Relaxed structures: Pm-3m ScAl3(100) on P63/mmc GaS(0001)

8 cells of ScAl3(100) on 12 of GaS(0001), with [01-2] along [5-4-10]; the film is strained by +4.8% and −4.6% in the plane and +0.5% along its normal. The learned potential PET-MAD placed the film on the substrate, for up to three pairs of terminations. DFT then relaxed up to 6 Å on each side of the interface, with the rest of the substrate held and the rest of the film rigid, and the same atoms of each slab alone.

The interface (72 Al, 72 Ga, 72 S and 24 Sc atoms), relaxed in r2SCAN+rVV10:
240
Lattice="-1.7892 9.2969 0 -14.3136 0 0 0 0 48" pbc="T T F"
S -14.313 2.069 7.368
S -10.735 2.069 7.368
S -7.157 2.069 7.368
S -3.578 2.069 7.368
S -12.524 5.168 7.368
S -8.946 5.168 7.368
S -5.368 5.168 7.368
S -1.789 5.168 7.368
S -14.313 8.267 7.368
S -10.735 8.267 7.368
S -7.157 8.267 7.368
S -3.578 8.267 7.368
Ga -12.525 1.036 8.448
Ga -8.946 1.036 8.448
Ga -5.368 1.036 8.448
Ga -1.789 1.036 8.448
Ga -14.314 4.135 8.448
Ga -10.735 4.135 8.448
Ga -7.157 4.135 8.448
Ga -3.579 4.135 8.448
Ga -12.524 7.234 8.448
Ga -8.946 7.234 8.448
Ga -5.368 7.234 8.448
Ga -1.789 7.234 8.448
Ga -12.522 1.032 10.894
Ga -8.944 1.032 10.894
Ga -5.366 1.032 10.894
Ga -1.787 1.032 10.894
Ga -14.312 4.131 10.894
Ga -10.733 4.131 10.894
Ga -7.155 4.131 10.894
Ga -3.577 4.131 10.894
Ga -12.522 7.23 10.894
Ga -8.944 7.23 10.894
Ga -5.366 7.23 10.894
Ga -1.787 7.23 10.894
S -14.314 2.066 11.97
S -10.735 2.066 11.97
S -7.157 2.066 11.97
S -3.578 2.066 11.97
S -12.524 5.165 11.97
S -8.946 5.165 11.97
S -5.368 5.165 11.97
S -1.789 5.165 11.97
S -14.314 8.264 11.97
S -10.735 8.264 11.97
S -7.157 8.264 11.97
S -3.578 8.264 11.97
S -12.524 1.033 15.121
S -8.946 1.033 15.121
S -5.368 1.033 15.121
S -1.789 1.033 15.121
S -14.314 4.132 15.121
S -10.735 4.132 15.121
S -7.157 4.132 15.121
S -3.578 4.132 15.121
S -12.524 7.231 15.121
S -8.946 7.231 15.121
S -5.368 7.231 15.121
S -1.789 7.231 15.121
Ga -14.314 2.066 16.195
Ga -10.735 2.066 16.195
Ga -7.157 2.066 16.195
Ga -3.578 2.066 16.195
Ga -12.524 5.165 16.195
Ga -8.946 5.165 16.195
Ga -5.368 5.165 16.195
Ga -1.789 5.165 16.195
Ga -14.314 8.264 16.195
Ga -10.735 8.264 16.195
Ga -7.157 8.264 16.195
Ga -3.578 8.264 16.195
Ga -14.314 2.066 18.632
Ga -10.735 2.066 18.632
Ga -7.157 2.066 18.632
Ga -3.578 2.066 18.632
Ga -12.524 5.165 18.632
Ga -8.946 5.165 18.632
Ga -5.368 5.165 18.632
Ga -1.789 5.165 18.632
Ga -14.314 8.264 18.632
Ga -10.735 8.264 18.632
Ga -7.157 8.264 18.632
Ga -3.578 8.264 18.632
S -12.524 1.033 19.705
S -8.946 1.033 19.705
S -5.368 1.033 19.705
S -1.789 1.033 19.705
S -14.314 4.132 19.705
S -10.735 4.132 19.705
S -7.157 4.132 19.705
S -3.578 4.132 19.705
S -12.524 7.231 19.705
S -8.946 7.231 19.705
S -5.368 7.231 19.705
S -1.789 7.231 19.705
S -14.314 2.066 22.856
S -10.735 2.066 22.856
S -7.157 2.066 22.856
S -3.578 2.066 22.856
S -12.524 5.165 22.856
S -8.946 5.165 22.856
S -5.368 5.165 22.856
S -1.789 5.165 22.856
S -14.314 8.264 22.856
S -10.735 8.264 22.856
S -7.157 8.264 22.856
S -3.578 8.264 22.856
Ga -12.523 1.032 23.897
Ga -5.363 1.048 23.948
Ga -1.794 1.034 23.911
Ga -14.311 4.133 23.869
Ga -7.146 4.141 23.927
Ga -3.581 4.136 23.936
Ga -12.531 7.231 23.942
Ga -1.791 7.233 23.883
Ga -8.948 1.02 23.956
Ga -10.744 4.126 23.955
Ga -8.938 7.225 23.954
Ga -5.364 7.244 23.961
Ga -14.315 4.106 26.244
Ga -12.531 0.98 26.3
Ga -1.794 1.019 26.311
Ga -1.803 7.212 26.265
Ga -8.939 0.983 26.427
Ga -5.365 1.087 26.413
Ga -10.758 4.072 26.429
Ga -7.142 4.16 26.365
Ga -3.566 4.154 26.361
Ga -12.551 7.18 26.396
Ga -8.913 7.203 26.416
Ga -5.336 7.292 26.422
S -14.314 2.057 27.318
S -1.738 5.152 27.356
S -14.384 8.24 27.441
S -10.778 1.967 27.541
S -7.193 2.114 27.537
S -3.51 2.095 27.522
S -12.601 5.104 27.52
S -8.948 5.084 27.537
S -5.347 5.223 27.532
S -10.739 8.156 27.548
S -3.479 8.272 27.496
S -7.167 8.337 27.562
Sc -5.681 0.012 30.202
Sc -11.232 1.371 30.233
Sc -2.644 2.379 30.212
Sc -8.154 3.612 30.154
Sc -13.671 4.819 30.196
Sc -5.06 5.828 30.231
Sc -10.618 7.194 30.216
Sc -1.914 8.247 30.156
Al -14.072 1.868 30.446
Al -8.469 0.727 30.511
Al -5.389 2.966 30.505
Al -10.919 4.239 30.517
Al -2.243 5.33 30.45
Al -7.828 6.48 30.505
Al -13.388 7.71 30.493
Al -4.717 8.79 30.496
Al -12.856 0.127 32.324
Al -1.331 0.686 32.348
Al -0.998 3.601 32.31
Al -14.979 6.513 32.343
Al -3.458 7.072 32.333
Al -4.144 1.238 32.364
Al -6.927 1.848 32.405
Al -9.697 2.48 32.371
Al -12.514 3.043 32.367
Al -3.797 4.154 32.371
Al -6.605 4.723 32.368
Al -9.376 5.359 32.404
Al -12.169 5.963 32.359
Al -6.261 7.634 32.396
Al -9.044 8.252 32.378
Al -11.835 8.863 32.394
Sc -11.287 1.285 34.445
Al -14.08 1.858 34.447
Sc -2.558 2.433 34.439
Sc -13.748 4.766 34.437
Al -2.226 5.343 34.444
Sc -5.02 5.913 34.449
Sc -1.891 8.248 34.439
Al -4.684 8.825 34.449
Sc -5.692 0.105 34.47
Al -8.49 0.697 34.468
Al -5.355 3.013 34.461
Sc -8.153 3.601 34.481
Al -10.952 4.185 34.46
Al -7.817 6.502 34.468
Sc -10.614 7.095 34.467
Al -13.412 7.671 34.451
Al -12.85 0.114 36.521
Al -1.331 0.692 36.524
Al -4.128 1.276 36.521
Al -6.923 1.854 36.524
Al -9.719 2.438 36.521
Al -12.514 3.017 36.524
Al -0.997 3.6 36.521
Al -3.791 4.179 36.524
Al -6.588 4.762 36.521
Al -9.383 5.341 36.524
Al -12.179 5.925 36.521
Al -14.974 6.503 36.524
Al -3.457 7.087 36.521
Al -6.252 7.665 36.524
Al -9.048 8.249 36.521
Al -11.843 8.827 36.524
Sc -5.694 0.112 38.56
Al -8.489 0.693 38.609
Sc -11.285 1.274 38.56
Al -14.08 1.855 38.609
Sc -2.562 2.436 38.56
Al -5.358 3.017 38.609
Sc -8.154 3.598 38.56
Al -10.949 4.179 38.609
Sc -13.745 4.76 38.56
Al -2.227 5.341 38.609
Sc -5.023 5.922 38.56
Al -7.818 6.503 38.609
Sc -10.614 7.084 38.56
Al -13.409 7.666 38.609
Sc -1.892 8.246 38.56
Al -4.687 8.828 38.609
Al -12.849 0.115 40.699
Al -1.333 0.695 40.672
Al -4.126 1.277 40.699
Al -6.924 1.857 40.672
Al -9.718 2.439 40.699
Al -12.516 3.019 40.672
Al -0.995 3.601 40.699
Al -3.793 4.181 40.672
Al -6.586 4.763 40.699
Al -9.385 5.344 40.672
Al -12.178 5.925 40.699
Al -14.976 6.506 40.672
Al -3.455 7.088 40.699
Al -6.253 7.668 40.672
Al -9.047 8.25 40.699
Al -11.845 8.83 40.672

The strained slab of Pm-3m ScAl3(100) alone (72 Al and 24 Sc atoms), relaxed in r2SCAN+rVV10:
96
Lattice="-1.7892 9.2969 0 -14.3136 0 0 0 0 24" pbc="T T F"
Sc -5.691 0.105 6.78
Sc -11.282 1.267 6.78
Sc -2.559 2.429 6.78
Sc -8.151 3.591 6.78
Sc -13.742 4.753 6.78
Sc -5.02 5.915 6.78
Sc -10.611 7.078 6.78
Sc -1.889 8.24 6.78
Al -8.486 0.686 6.905
Al -14.077 1.848 6.905
Al -5.355 3.01 6.905
Al -10.946 4.172 6.905
Al -2.224 5.334 6.905
Al -7.815 6.496 6.905
Al -13.407 7.658 6.905
Al -4.684 8.82 6.905
Al -12.847 0.105 8.85
Al -4.125 1.267 8.85
Al -9.716 2.429 8.85
Al -0.994 3.591 8.85
Al -6.585 4.753 8.85
Al -12.176 5.915 8.849
Al -3.454 7.077 8.85
Al -9.045 8.239 8.85
Al -1.329 0.685 8.851
Al -6.92 1.848 8.851
Al -12.512 3.01 8.851
Al -3.789 4.172 8.851
Al -9.381 5.334 8.851
Al -14.972 6.496 8.851
Al -6.249 7.658 8.851
Al -11.841 8.82 8.851
Sc -5.69 0.104 10.925
Al -8.486 0.685 10.936
Sc -11.281 1.266 10.925
Al -14.077 1.847 10.936
Sc -2.559 2.428 10.925
Al -5.355 3.009 10.936
Sc -8.15 3.59 10.925
Al -10.946 4.171 10.936
Sc -13.741 4.752 10.925
Al -2.224 5.333 10.936
Sc -5.019 5.915 10.925
Al -7.815 6.496 10.936
Sc -10.61 7.077 10.925
Al -13.406 7.658 10.936
Sc -1.888 8.239 10.925
Al -4.684 8.82 10.936
Al -12.847 0.105 12.994
Al -1.328 0.683 12.997
Al -4.125 1.267 12.994
Al -6.919 1.845 12.997
Al -9.716 2.429 12.994
Al -12.511 3.008 12.997
Al -0.994 3.591 12.994
Al -3.788 4.17 12.997
Al -6.585 4.753 12.994
Al -9.38 5.332 12.997
Al -12.176 5.916 12.994
Al -14.971 6.494 12.997
Al -3.454 7.078 12.994
Al -6.248 7.656 12.997
Al -9.045 8.24 12.994
Al -11.84 8.818 12.997
Sc -5.691 0.103 15.033
Sc -11.282 1.265 15.033
Sc -2.559 2.427 15.033
Sc -8.151 3.589 15.033
Sc -13.742 4.751 15.033
Sc -5.02 5.913 15.033
Sc -10.611 7.075 15.033
Sc -1.889 8.237 15.033
Al -8.486 0.684 15.082
Al -14.077 1.846 15.082
Al -5.355 3.008 15.082
Al -10.946 4.17 15.082
Al -2.224 5.332 15.082
Al -7.815 6.495 15.082
Al -13.406 7.657 15.082
Al -4.684 8.819 15.082
Al -1.33 0.686 17.145
Al -6.921 1.848 17.145
Al -12.512 3.01 17.145
Al -3.79 4.173 17.145
Al -9.381 5.335 17.145
Al -14.973 6.497 17.145
Al -6.25 7.659 17.145
Al -11.842 8.821 17.145
Al -12.845 0.106 17.171
Al -4.123 1.268 17.171
Al -9.714 2.43 17.171
Al -0.992 3.592 17.171
Al -6.583 4.755 17.171
Al -12.175 5.917 17.171
Al -3.452 7.079 17.171
Al -9.043 8.241 17.171

The interface (72 Al, 72 Ga, 72 S and 24 Sc atoms), relaxed in r2SCAN+rVV10:
240
Lattice="-1.7892 9.2969 0 -14.3136 0 0 0 0 48" pbc="T T F"
S -14.313 2.069 7.435
S -10.735 2.069 7.435
S -7.157 2.069 7.435
S -3.578 2.069 7.435
S -12.524 5.168 7.435
S -8.946 5.168 7.435
S -5.368 5.168 7.435
S -1.789 5.168 7.435
S -14.313 8.267 7.435
S -10.735 8.267 7.435
S -7.157 8.267 7.435
S -3.578 8.267 7.435
Ga -12.525 1.036 8.516
Ga -8.946 1.036 8.516
Ga -5.368 1.036 8.516
Ga -1.789 1.036 8.516
Ga -14.314 4.135 8.516
Ga -10.735 4.135 8.516
Ga -7.157 4.135 8.516
Ga -3.579 4.135 8.516
Ga -12.524 7.234 8.516
Ga -8.946 7.234 8.516
Ga -5.368 7.234 8.516
Ga -1.789 7.234 8.516
Ga -12.522 1.032 10.961
Ga -8.944 1.032 10.961
Ga -5.366 1.032 10.961
Ga -1.787 1.032 10.961
Ga -14.312 4.131 10.961
Ga -10.733 4.131 10.961
Ga -7.155 4.131 10.961
Ga -3.577 4.131 10.961
Ga -12.522 7.23 10.961
Ga -8.944 7.23 10.961
Ga -5.366 7.23 10.961
Ga -1.787 7.23 10.961
S -14.314 2.066 12.038
S -10.735 2.066 12.038
S -7.157 2.066 12.038
S -3.578 2.066 12.038
S -12.524 5.165 12.038
S -8.946 5.165 12.038
S -5.368 5.165 12.038
S -1.789 5.165 12.038
S -14.314 8.264 12.038
S -10.735 8.264 12.038
S -7.157 8.264 12.038
S -3.578 8.264 12.038
S -12.524 1.033 15.189
S -8.946 1.033 15.189
S -5.368 1.033 15.189
S -1.789 1.033 15.189
S -14.314 4.132 15.189
S -10.735 4.132 15.189
S -7.157 4.132 15.189
S -3.578 4.132 15.189
S -12.524 7.231 15.189
S -8.946 7.231 15.189
S -5.368 7.231 15.189
S -1.789 7.231 15.189
Ga -14.314 2.066 16.263
Ga -10.735 2.066 16.263
Ga -7.157 2.066 16.263
Ga -3.578 2.066 16.263
Ga -12.524 5.165 16.263
Ga -8.946 5.165 16.263
Ga -5.368 5.165 16.263
Ga -1.789 5.165 16.263
Ga -14.314 8.264 16.263
Ga -10.735 8.264 16.263
Ga -7.157 8.264 16.263
Ga -3.578 8.264 16.263
Ga -14.314 2.066 18.7
Ga -10.735 2.066 18.7
Ga -7.157 2.066 18.7
Ga -3.578 2.066 18.7
Ga -12.524 5.165 18.7
Ga -8.946 5.165 18.7
Ga -5.368 5.165 18.7
Ga -1.789 5.165 18.7
Ga -14.314 8.264 18.7
Ga -10.735 8.264 18.7
Ga -7.157 8.264 18.7
Ga -3.578 8.264 18.7
S -12.524 1.033 19.773
S -8.946 1.033 19.773
S -5.368 1.033 19.773
S -1.789 1.033 19.773
S -14.314 4.132 19.773
S -10.735 4.132 19.773
S -7.157 4.132 19.773
S -3.578 4.132 19.773
S -12.524 7.231 19.773
S -8.946 7.231 19.773
S -5.368 7.231 19.773
S -1.789 7.231 19.773
S -14.314 2.066 22.924
S -10.735 2.066 22.924
S -7.157 2.066 22.924
S -3.578 2.066 22.924
S -12.524 5.165 22.924
S -8.946 5.165 22.924
S -5.368 5.165 22.924
S -1.789 5.165 22.924
S -14.314 8.264 22.924
S -10.735 8.264 22.924
S -7.157 8.264 22.924
S -3.578 8.264 22.924
Ga -12.523 1.032 23.986
Ga -8.946 1.035 23.996
Ga -5.368 1.034 23.986
Ga -1.788 1.034 23.983
Ga -14.316 4.13 23.99
Ga -10.735 4.133 23.993
Ga -7.157 4.133 23.995
Ga -3.575 4.135 23.981
Ga -12.523 7.23 23.988
Ga -8.947 7.232 23.998
Ga -5.367 7.233 23.981
Ga -1.792 7.23 23.989
Ga -12.517 1.017 26.408
Ga -8.94 1.031 26.43
Ga -5.372 1.04 26.41
Ga -1.79 1.038 26.402
Ga -14.315 4.117 26.417
Ga -10.725 4.128 26.424
Ga -7.16 4.133 26.427
Ga -3.576 4.144 26.397
Ga -12.515 7.221 26.412
Ga -8.948 7.229 26.434
Ga -5.371 7.244 26.398
Ga -1.797 7.227 26.416
S -14.305 2.044 27.492
S -10.741 2.056 27.499
S -7.151 2.066 27.509
S -3.579 2.084 27.465
S -12.532 5.15 27.488
S -8.944 5.165 27.519
S -5.355 5.18 27.469
S -1.788 5.161 27.507
S -14.315 8.244 27.48
S -10.739 8.262 27.511
S -7.147 8.271 27.489
S -3.592 8.278 27.487
Al -1.671 5.234 30.634
Al -7.936 0.581 30.718
Al -10.715 1.165 30.738
Al -13.493 1.716 30.693
Al -4.852 2.922 30.74
Al -10.36 4.091 30.737
Al -13.182 4.639 30.738
Al -7.301 6.374 30.739
Al -12.807 7.552 30.745
Al -4.163 8.759 30.68
Al -5.155 0.013 30.753
Al -2.003 2.336 30.766
Al -7.611 3.493 30.768
Al -4.471 5.833 30.757
Al -10.053 6.977 30.764
Al -15.651 8.127 30.759
Al -12.288 0.002 32.781
Sc -0.777 0.585 32.797
Al -3.58 1.173 32.786
Sc -6.381 1.744 32.839
Al -9.165 2.33 32.79
Sc -11.955 2.907 32.808
Al -14.75 3.487 32.787
Sc -3.233 4.084 32.791
Al -6.041 4.653 32.789
Al -11.62 5.817 32.788
Sc -14.423 6.385 32.794
Al -2.903 6.982 32.791
Sc -5.702 7.565 32.802
Al -8.497 8.136 32.791
Sc -11.28 8.724 32.843
Sc -8.831 5.233 32.864
Al -5.137 0.004 34.868
Al -7.935 0.587 34.883
Al -10.734 1.168 34.869
Al -13.529 1.752 34.864
Al -2.009 2.33 34.861
Al -4.798 2.914 34.868
Al -7.598 3.49 34.877
Al -10.4 4.066 34.88
Al -13.191 4.655 34.863
Al -1.673 5.236 34.862
Al -4.468 5.815 34.862
Al -7.259 6.404 34.877
Al -10.061 6.978 34.878
Al -12.861 7.556 34.87
Al -15.648 8.142 34.861
Al -4.13 8.719 34.863
Al -12.296 0.005 36.949
Sc -0.778 0.587 36.937
Al -3.574 1.167 36.949
Sc -6.37 1.749 36.937
Al -9.165 2.329 36.949
Sc -11.961 2.911 36.937
Al -14.756 3.492 36.949
Sc -3.238 4.073 36.937
Al -6.034 4.654 36.949
Sc -8.83 5.236 36.937
Al -11.625 5.816 36.949
Sc -14.421 6.398 36.937
Al -2.903 6.978 36.949
Sc -5.699 7.56 36.937
Al -8.494 8.14 36.949
Sc -11.29 8.722 36.937
Al -5.141 0.011 39.021
Al -7.939 0.594 39.011
Al -10.732 1.173 39.021
Al -13.531 1.756 39.011
Al -2.01 2.335 39.021
Al -4.808 2.918 39.011
Al -7.601 3.497 39.021
Al -10.399 4.081 39.011
Al -13.192 4.659 39.021
Al -1.677 5.243 39.011
Al -4.47 5.822 39.021
Al -7.268 6.405 39.011
Al -10.061 6.984 39.021
Al -12.86 7.567 39.011
Al -15.652 8.146 39.021
Al -4.137 8.729 39.011
Sc -0.782 0.591 41.044
Sc -6.374 1.753 41.044
Sc -11.965 2.915 41.044
Sc -3.242 4.077 41.044
Sc -8.834 5.239 41.044
Sc -14.425 6.401 41.044
Sc -5.702 7.563 41.044
Sc -11.294 8.726 41.044
Al -12.3 0.01 41.057
Al -3.577 1.172 41.057
Al -9.169 2.334 41.057
Al -14.76 3.497 41.057
Al -6.038 4.659 41.057
Al -11.629 5.821 41.057
Al -2.906 6.983 41.057
Al -8.498 8.145 41.057

The strained slab of Pm-3m ScAl3(100) alone (72 Al and 24 Sc atoms), relaxed in r2SCAN+rVV10:
96
Lattice="-1.7892 9.2969 0 -14.3136 0 0 0 0 24" pbc="T T F"
Al -7.929 0.595 6.836
Al -13.52 1.757 6.835
Al -4.797 2.918 6.835
Al -10.388 4.081 6.836
Al -1.666 5.244 6.836
Al -7.258 6.406 6.835
Al -12.848 7.567 6.836
Al -4.125 8.728 6.836
Al -5.132 0.013 6.867
Al -10.724 1.175 6.867
Al -2.001 2.337 6.867
Al -7.592 3.5 6.867
Al -13.184 4.661 6.867
Al -4.462 5.823 6.867
Al -10.053 6.986 6.867
Al -15.644 8.148 6.867
Al -12.289 0.013 8.906
Sc -0.771 0.594 8.948
Al -3.566 1.175 8.906
Sc -6.362 1.756 8.948
Al -9.158 2.337 8.907
Sc -11.953 2.918 8.948
Al -14.749 3.499 8.907
Sc -3.231 4.08 8.947
Al -6.027 4.661 8.906
Sc -8.822 5.242 8.948
Al -11.618 5.823 8.906
Sc -14.413 6.404 8.948
Al -2.896 6.985 8.907
Sc -5.691 7.566 8.948
Al -8.487 8.148 8.906
Sc -11.282 8.729 8.947
Al -5.131 0.012 10.988
Al -7.927 0.593 10.994
Al -10.723 1.174 10.988
Al -13.518 1.755 10.994
Al -2 2.337 10.988
Al -4.796 2.917 10.994
Al -7.591 3.499 10.988
Al -10.387 4.08 10.994
Al -13.183 4.661 10.988
Al -1.665 5.242 10.994
Al -4.46 5.823 10.988
Al -7.256 6.404 10.994
Al -10.052 6.985 10.987
Al -12.847 7.566 10.994
Al -15.643 8.147 10.988
Al -4.125 8.728 10.994
Al -12.288 0.011 13.064
Sc -0.77 0.593 13.052
Al -3.565 1.173 13.064
Sc -6.361 1.755 13.052
Al -9.156 2.336 13.064
Sc -11.952 2.917 13.052
Al -14.748 3.498 13.064
Sc -3.23 4.08 13.052
Al -6.025 4.66 13.064
Sc -8.821 5.242 13.052
Al -11.617 5.822 13.064
Sc -14.413 6.404 13.052
Al -2.894 6.984 13.064
Sc -5.69 7.566 13.052
Al -8.486 8.146 13.064
Sc -11.282 8.728 13.052
Al -5.132 0.017 15.136
Al -7.931 0.6 15.125
Al -10.724 1.179 15.136
Al -13.522 1.762 15.125
Al -2.001 2.341 15.136
Al -4.8 2.925 15.125
Al -7.592 3.503 15.136
Al -10.391 4.087 15.125
Al -13.184 4.665 15.136
Al -1.669 5.249 15.125
Al -4.461 5.828 15.136
Al -7.26 6.411 15.125
Al -10.053 6.99 15.136
Al -12.851 7.573 15.125
Al -15.644 8.152 15.136
Al -4.129 8.735 15.125
Al -12.291 0.016 17.171
Sc -0.774 0.597 17.158
Al -3.569 1.178 17.171
Sc -6.365 1.759 17.158
Al -9.16 2.34 17.171
Sc -11.956 2.921 17.158
Al -14.752 3.503 17.171
Sc -3.234 4.083 17.158
Al -6.029 4.665 17.171
Sc -8.825 5.245 17.158
Al -11.621 5.827 17.171
Sc -14.416 6.407 17.158
Al -2.898 6.989 17.171
Sc -5.694 7.57 17.158
Al -8.489 8.151 17.171
Sc -11.285 8.732 17.158
